Relaxed point defects in PbCa3S4 (C2/m)

Each is one defect in a periodic cell, named by the atoms that it adds and removes. Nearby atoms may have rearranged, and its site needn't be the most stable one. Unless it was free, the lattice is the bulk crystal's, which may come from another functional.

P in place of one S atom (Ca30PPb10S39, charge -1), relaxed in r2SCAN:
80
Lattice="6.7933 -10.1836 -0.0003 6.7933 10.1836 -0.0003 -2.4778 0 13.9337" pbc="T T T"
Ca 6.811 -6.118 0.015
Ca 0.013 -0.003 0
Ca 6.811 6.118 0.011
S 5.076 -4.079 0.905
S 11.857 -2.036 0.916
P 4.981 0 0.9
S 11.86 2.033 0.912
S 5.076 4.083 0.905
Pb 3.17 -1.948 1.716
Pb 3.173 1.947 1.72
Pb 9.836 -4.11 1.78
Pb 9.866 0.001 1.764
Pb 9.839 4.107 1.778
S 7.88 -6.057 2.713
S 7.934 -2.037 2.695
S 1.119 0.002 2.689
S 7.935 2.037 2.694
S 7.877 6.047 2.713
Ca 6.148 -8.133 3.531
Ca 6.124 -4.058 3.549
Ca 6.133 0.002 3.547
Ca 6.151 8.135 3.533
Ca 6.12 4.055 3.552
S 4.293 -6.107 4.436
S 4.306 -2.031 4.45
S 11.097 0.001 4.414
S 4.294 6.107 4.433
S 4.304 2.029 4.45
Ca 2.427 -4.071 5.236
Ca 9.237 -2.036 5.245
Ca 2.434 -0.001 5.236
Ca 9.233 2.034 5.245
Ca 2.43 4.069 5.234
S 7.402 -4.068 6.122
S 0.605 -2.045 6.106
S 7.404 -0.002 6.123
S 0.603 2.045 6.103
S 7.401 4.065 6.121
Ca 12.341 -0.002 6.942
Ca 5.55 -6.104 6.96
Ca 5.55 -2.043 6.965
Ca 5.551 2.04 6.964
Ca 5.551 6.103 6.956
S 3.704 -4.075 7.824
S 10.495 -2.046 7.819
S 3.708 0 7.826
S 10.495 2.041 7.815
S 3.704 4.073 7.824
Ca 8.668 -4.079 8.69
Ca 1.861 -2.028 8.688
Ca 8.671 -0.001 8.687
Ca 1.86 2.025 8.688
Ca 8.67 4.076 8.686
S -0.018 -0.003 9.425
S 6.798 -6.113 9.493
S 6.803 -2.037 9.497
S 6.802 2.035 9.496
S 6.798 6.109 9.492
Ca 4.988 -8.17 10.382
Ca 4.976 -4.08 10.389
Ca 4.974 -0.002 10.395
Ca 4.974 4.077 10.391
Ca 4.988 8.165 10.385
S 3.192 -6.113 11.239
S 3.204 -2.05 11.231
S 9.973 0 11.241
S 3.203 2.048 11.23
S 3.193 6.114 11.238
Pb 1.252 -4.059 12.177
Pb 8.055 -2.042 12.174
Pb 8.052 2.039 12.176
Pb 1.255 4.06 12.177
Pb 1.319 -0.002 12.286
S 6.056 -4.079 13.011
S -0.745 -2.042 13.001
S 6.069 -0.005 13.004
S -0.747 2.037 13.002
S 6.057 4.076 13.011
Ca 4.318 -2.033 13.929
Ca 4.319 2.031 13.927

P in place of one S atom (Ca30PPb10S39, charge +1, atomic moments summing to 1.2 μB), relaxed in r2SCAN:
80
Lattice="6.7933 -10.1836 -0.0003 6.7933 10.1836 -0.0003 -2.4778 0 13.9337" pbc="T T T"
S 5.049 -4.042 0.94
S 11.859 -2.033 0.925
S 11.856 2.039 0.926
S 5.054 4.04 0.938
P 4.906 -0.02 0.982
Pb 9.885 -4.064 1.758
Pb 3.084 -2.026 1.767
Pb 9.866 -0.003 1.763
Pb 3.092 2.01 1.772
Pb 9.889 4.058 1.761
S 7.974 -6.167 2.658
S 7.916 -2.036 2.673
S 1.178 -0.002 2.667
S 7.913 2.037 2.665
S 7.976 6.17 2.655
Ca 6.152 -4.08 3.549
Ca 6.148 4.081 3.549
Ca 6.137 -8.158 3.551
Ca 6.163 0 3.628
Ca 6.134 8.163 3.551
S 4.319 -6.111 4.418
S 4.3 -2.049 4.406
S 11.102 0.001 4.424
S 4.297 2.05 4.403
S 4.318 6.111 4.416
Ca 9.243 -2.039 5.247
Ca 9.244 2.041 5.246
Ca 2.448 -4.074 5.257
Ca 2.444 -0.002 5.256
Ca 2.445 4.075 5.257
S 7.407 -4.076 6.101
S 0.612 -2.037 6.105
S 7.408 0.002 6.128
S 0.614 2.036 6.105
S 7.407 4.075 6.098
Ca 5.557 -6.113 6.964
Ca 5.552 -2.047 6.97
Ca 12.344 0.002 6.965
Ca 5.552 2.047 6.971
Ca 5.556 6.11 6.964
S 3.706 -4.075 7.819
S 10.501 -2.041 7.819
S 3.711 0 7.815
S 10.498 2.041 7.819
S 3.706 4.074 7.82
Ca 8.668 -4.074 8.686
Ca 1.87 -2.035 8.683
Ca 8.673 0 8.692
Ca 1.87 2.033 8.685
Ca 8.667 4.074 8.685
S 6.8 -6.113 9.505
S 6.798 -2.039 9.503
S 0.004 -0.001 9.496
S 6.799 2.037 9.502
S 6.799 6.112 9.505
Ca 4.972 -8.153 10.388
Ca 4.968 -4.08 10.377
Ca 4.972 -0.001 10.382
Ca 4.968 4.076 10.378
Ca 4.972 8.15 10.387
S 3.177 -6.111 11.246
S 3.179 6.112 11.248
S 3.174 -2.026 11.255
S 9.974 -0.001 11.251
S 3.178 2.025 11.259
Pb 1.242 -4.071 12.145
Pb 1.238 4.063 12.147
Pb 8.046 -2.038 12.153
Pb 1.26 -0.009 12.177
Pb 8.044 2.036 12.153
S 6.047 -4.087 13.004
S -0.742 -2.046 13.042
S 6.025 -0.003 13.023
S -0.748 2.045 13.035
S 6.048 4.083 13.007
Ca 4.307 -6.117 13.922
Ca 4.358 -2.078 13.893
Ca 11.105 0.002 13.924
Ca 4.361 2.075 13.899
Ca 4.302 6.115 13.919

P in place of one S atom (Ca30PPb10S39, charge +3), relaxed in r2SCAN:
80
Lattice="6.7933 -10.1836 -0.0003 6.7933 10.1836 -0.0003 -2.4778 0 13.9337" pbc="T T T"
Ca 13.543 -0.013 0.017
Ca 7.156 -2.661 0.438
S 5.078 4.111 0.947
S 5.025 -4.206 1.026
S 11.841 -2.047 0.953
S 11.809 1.997 0.951
Pb 10.041 -4.104 1.828
Pb 3.026 -2.069 1.808
Pb 2.971 2.048 1.822
Pb 9.881 3.995 1.802
Pb 9.833 -0.018 1.873
S 8.007 -6.226 2.646
S 7.799 1.956 2.622
S 1.128 0 2.688
S 8.022 6.228 2.654
S 7.921 -2.036 2.912
Ca 6.108 -8.163 3.565
Ca 6.155 4.067 3.56
Ca 6.128 8.17 3.568
Ca 6.11 -4.115 3.662
Ca 6.165 -0.019 3.742
S 4.292 -2.033 4.44
S 11.045 0.005 4.41
S 4.296 2.035 4.407
S 4.324 6.107 4.42
S 4.277 -6.118 4.452
Ca 2.434 -4.051 5.29
Ca 2.423 0.02 5.26
Ca 9.199 2.054 5.271
Ca 2.441 4.074 5.276
Ca 9.243 -2.059 5.353
S 0.592 -2.005 6.115
S 0.583 2.051 6.096
S 7.397 4.103 6.102
S 7.387 -4.094 6.154
S 7.395 0.017 6.177
Ca 5.535 -6.111 6.991
Ca 5.544 -2.036 7.01
Ca 12.311 0.032 6.955
Ca 5.545 2.081 6.977
Ca 5.563 6.142 6.975
S 3.693 0.019 7.814
S 10.474 2.059 7.824
S 3.718 4.128 7.803
S 3.684 -4.021 7.898
S 10.505 -2.019 7.856
Ca 1.833 -1.977 8.625
Ca 1.877 2.1 8.626
Ca 8.654 -4.056 8.69
Ca 8.664 0.018 8.709
Ca 8.651 4.112 8.678
S 6.779 -6.1 9.518
S 6.782 -2.02 9.55
S -0.018 0.043 9.499
S 6.818 2.094 9.513
S 6.827 6.181 9.539
Ca 4.984 0.104 10.301
Ca 4.977 4.147 10.343
Ca 4.918 -8.12 10.363
Ca 4.999 -4.09 10.406
Ca 4.95 8.169 10.391
S 3.208 2.127 11.109
S 3.091 -6.147 11.286
S 9.952 0.014 11.27
S 3.126 6.173 11.28
S 3.267 -1.844 11.467
Pb 8.069 -2.09 12.139
Pb 1.003 0.197 12.051
Pb 8.088 2.078 12.117
Pb 1.266 4.033 12.11
Pb 1.168 -4.035 12.229
S 6.137 -4.28 12.925
S -0.741 -1.987 13.011
S -0.812 2.033 13.006
S 6.078 4.173 12.976
S 5.674 -0.146 13.103
P 3.57 -0.577 13.208
Ca 4.317 2.241 13.781
Ca 4.264 -6.212 13.932
Ca 4.319 6.172 13.931

P in place of one S atom (Ca30PPb10S39, charge +2, atomic moments summing to 0.5 μB), relaxed in r2SCAN:
80
Lattice="6.7933 -10.1836 -0.0003 6.7933 10.1836 -0.0003 -2.4778 0 13.9337" pbc="T T T"
Ca 6.811 -6.22 0.005
Ca 6.781 -2.507 0.005
Ca 0.017 -0.001 0.007
Ca 6.779 2.506 0.001
Ca 6.813 6.219 0.004
P 5.675 0 0.5
S 11.846 -2.002 0.92
S 11.848 2.002 0.923
S 5.009 -4.238 0.99
S 5.012 4.24 0.993
Pb 9.897 -4.007 1.798
Pb 3.068 -2.083 1.785
Pb 9.787 0.001 1.822
Pb 3.07 2.082 1.781
Pb 9.897 4.005 1.796
S 8.019 -6.206 2.649
S 8.018 6.201 2.648
S 7.892 -2.052 2.726
S 1.168 -0.001 2.671
S 7.888 2.05 2.723
Ca 6.147 -8.172 3.535
Ca 6.148 8.173 3.534
Ca 6.148 -4.11 3.579
Ca 6.171 -0.001 3.609
Ca 6.147 4.109 3.58
S 4.317 -6.129 4.423
S 4.323 -2.041 4.411
S 11.051 -0.001 4.366
S 4.322 2.04 4.413
S 4.317 6.13 4.422
Ca 2.451 -0.001 5.244
Ca 2.457 -4.066 5.256
Ca 9.225 -2.052 5.272
Ca 9.225 2.05 5.271
Ca 2.457 4.064 5.257
S 7.406 -4.095 6.115
S 0.603 -2.025 6.094
S 7.4 -0.001 6.126
S 0.603 2.024 6.094
S 7.406 4.093 6.115
Ca 5.56 -6.132 6.964
Ca 5.558 -2.049 6.972
Ca -1.236 0 6.961
Ca 5.558 2.048 6.972
Ca 5.56 6.13 6.964
S 3.714 -4.102 7.812
S 10.513 -2.024 7.827
S 3.721 0 7.818
S 10.512 2.023 7.828
S 3.714 4.1 7.813
Ca 1.889 -2.058 8.646
Ca 1.889 2.056 8.645
Ca 8.662 -4.061 8.668
Ca 8.668 -0.001 8.687
Ca 8.662 4.06 8.668
S 6.802 -6.12 9.508
S 6.795 -2.033 9.531
S 0.073 -0.001 9.548
S 6.795 2.03 9.533
S 6.802 6.118 9.506
Ca 4.971 -4.104 10.349
Ca 4.972 4.103 10.349
Ca 4.995 -8.18 10.378
Ca 4.917 -0.001 10.368
Ca 4.995 8.177 10.377
S 3.194 -2.083 11.18
S 3.191 2.083 11.177
S 3.108 -6.233 11.287
S 9.973 0.001 11.258
S 3.107 6.234 11.286
Pb 1.212 -4.02 12.13
Pb 8.097 -2.069 12.147
Pb 1.351 -0.001 12.123
Pb 8.099 2.069 12.146
Pb 1.212 4.019 12.131
S 6.096 -4.212 12.942
S 6.098 4.209 12.944
S -0.695 -1.994 12.995
S -0.695 1.991 12.997
S 5.103 -0.001 13.45

P in place of one S atom (Ca30PPb10S39, atomic moments summing to 0.5 μB), relaxed in r2SCAN:
80
Lattice="6.7933 -10.1836 -0.0003 6.7933 10.1836 -0.0003 -2.4778 0 13.9337" pbc="T T T"
S 5.061 -4.07 0.914
S 11.855 -2.035 0.917
S 5.059 -0.001 0.92
S 11.854 2.035 0.916
S 5.061 4.07 0.912
Pb 9.859 -4.076 1.763
Pb 3.068 -2.035 1.762
Pb 9.865 -0.001 1.769
Pb 3.07 2.034 1.761
Pb 9.859 4.072 1.762
S 7.924 -6.107 2.684
S 7.921 -2.039 2.686
S 1.115 -0.001 2.67
S 7.921 2.035 2.686
S 7.925 6.104 2.684
Ca 6.123 -8.138 3.529
Ca 6.131 -4.068 3.543
Ca 6.131 4.07 3.541
Ca 6.125 8.139 3.53
Ca 6.132 0 3.556
S 4.301 -6.103 4.426
S 11.098 -0.001 4.43
S 4.301 6.105 4.426
S 4.295 -2.017 4.456
S 4.296 2.019 4.452
Ca 2.439 -4.068 5.24
Ca 9.231 -2.038 5.242
Ca 2.362 0.001 5.214
Ca 9.233 2.036 5.241
Ca 2.441 4.068 5.237
S 7.412 -4.091 6.104
S 0.574 -2.053 6.086
S 7.404 0 6.115
S 0.574 2.053 6.084
S 7.412 4.087 6.102
Ca 5.543 -6.115 6.959
Ca 5.589 -2.091 6.982
Ca 12.343 0 6.963
Ca 5.586 2.087 6.981
Ca 5.544 6.111 6.959
S 3.706 -4.106 7.812
S 10.499 -2.034 7.815
P 3.713 -0.002 7.816
S 10.497 2.031 7.815
S 3.705 4.104 7.811
Ca 1.843 -2.09 8.649
Ca 1.84 2.087 8.646
Ca 8.678 -4.072 8.684
Ca 8.674 -0.002 8.681
Ca 8.676 4.07 8.683
S 6.791 -6.097 9.495
S 6.834 -2.055 9.512
S 0.014 -0.003 9.49
S 6.834 2.049 9.511
S 6.791 6.094 9.495
Ca 4.976 -8.152 10.379
Ca 4.97 -4.072 10.379
Ca 5.054 -0.006 10.415
Ca 4.971 4.066 10.377
Ca 4.976 8.146 10.381
S 3.19 -6.111 11.243
S 3.19 -2.02 11.206
S 9.982 -0.001 11.237
S 3.189 2.015 11.199
S 3.19 6.107 11.243
Pb 1.253 -0.001 12.145
Pb 1.249 -4.068 12.155
Pb 8.055 -2.046 12.168
Pb 8.054 2.041 12.168
Pb 1.248 4.065 12.154
S 6.048 -4.079 13.004
S -0.74 -2.038 13.01
S 6.06 -0.003 13.027
S -0.741 2.033 13.007
S 6.046 4.07 13.003
Ca 4.319 -6.114 13.932
Ca 4.314 -2.035 13.927
Ca 11.107 -0.001 13.922
Ca 4.313 2.031 13.927
Ca 4.319 6.111 13.932
